Relaxed surfaces of SbAg11 (C2/m)

Miller indices refer to the conventional cell with roughly a = 5.1 Å, b = 8.8 Å, c = 19.2 Å, beta = 90.0°. A slab's termination, or an adsorbate's site, needn't be the most stable one. Unless it was free, the lattice is the bulk crystal's, which may come from another functional.

A (001) slab (22 Ag and 2 Sb atoms), relaxed in RPBE:
24
Lattice="5.2034 0 0 2.6049 4.5044 0 0 0 31.6597" pbc="T T F"
Ag 3.132 0.585 7.279
Ag 5.734 2.086 7.279
Sb 3.12 3.612 7.265
Ag 4.881 0.559 9.795
Ag 2.278 2.081 9.781
Ag 4.866 3.574 9.781
Ag 3.141 0.558 12.175
Ag 5.753 2.064 12.175
Ag 3.151 3.558 12.224
Ag 4.882 0.556 14.608
Ag 2.277 2.048 14.622
Ag 4.895 3.558 14.622
Ag 3.146 0.542 17.037
Ag 5.764 2.052 17.037
Ag 3.159 3.544 17.052
Ag 4.891 0.542 19.436
Ag 2.289 2.036 19.485
Ag 4.9 3.542 19.485
Ag 3.175 0.526 21.879
Ag 5.763 2.019 21.879
Ag 3.16 3.541 21.865
Sb 4.922 0.488 24.395
Ag 2.308 2.014 24.381
Ag 4.91 3.515 24.381

A (001) slab with S added as an adsorbate (22 Ag, 1 S and 2 Sb atoms), relaxed in RPBE with the first 18 atoms held:
25
Lattice="-2.5985 4.5044 0 -5.2034 0 0 0 0 31.6597" pbc="T T F"
Ag -2.072 0.585 6.029
Ag -4.673 2.086 6.029
Sb -2.084 3.612 6.015
Ag -0.322 0.559 8.545
Ag -2.925 2.081 8.531
Ag -5.54 3.574 8.531
Ag -2.062 0.558 10.925
Ag -4.654 2.064 10.925
Ag -2.053 3.558 10.974
Ag -0.321 0.556 13.358
Ag -2.926 2.048 13.372
Ag -5.511 3.558 13.372
Ag -2.057 0.542 15.787
Ag -4.642 2.052 15.787
Ag -2.044 3.544 15.802
Ag -0.312 0.542 18.186
Ag -2.915 2.036 18.235
Ag -5.506 3.542 18.235
Ag -4.634 2.09 20.625
Ag -7.239 3.54 20.609
Ag -2.036 0.57 20.672
Sb -5.445 0.59 23.138
Ag -2.916 2.18 23.155
Ag -5.523 3.498 23.172
S -1.991 0.589 24.943

A (001) slab with S added as an adsorbate (22 Ag, 1 S and 2 Sb atoms), relaxed in RPBE with the first 18 atoms held:
25
Lattice="-2.5985 4.5044 0 -5.2034 0 0 0 0 31.6597" pbc="T T F"
Ag -2.072 0.585 6.029
Ag -4.673 2.086 6.029
Sb -2.084 3.612 6.015
Ag -0.322 0.559 8.545
Ag -2.925 2.081 8.531
Ag -5.54 3.574 8.531
Ag -2.062 0.558 10.925
Ag -4.654 2.064 10.925
Ag -2.053 3.558 10.974
Ag -0.321 0.556 13.358
Ag -2.926 2.048 13.372
Ag -5.511 3.558 13.372
Ag -2.057 0.542 15.787
Ag -4.642 2.052 15.787
Ag -2.044 3.544 15.802
Ag -0.312 0.542 18.186
Ag -2.915 2.036 18.235
Ag -5.506 3.542 18.235
Ag -2.04 3.532 20.547
Ag -2.08 0.578 20.693
Ag -4.663 2.088 20.69
Sb -0.339 0.583 23.107
Ag -3.052 2.15 23.243
Ag -5.545 3.711 23.242
S -1.163 1.998 24.993
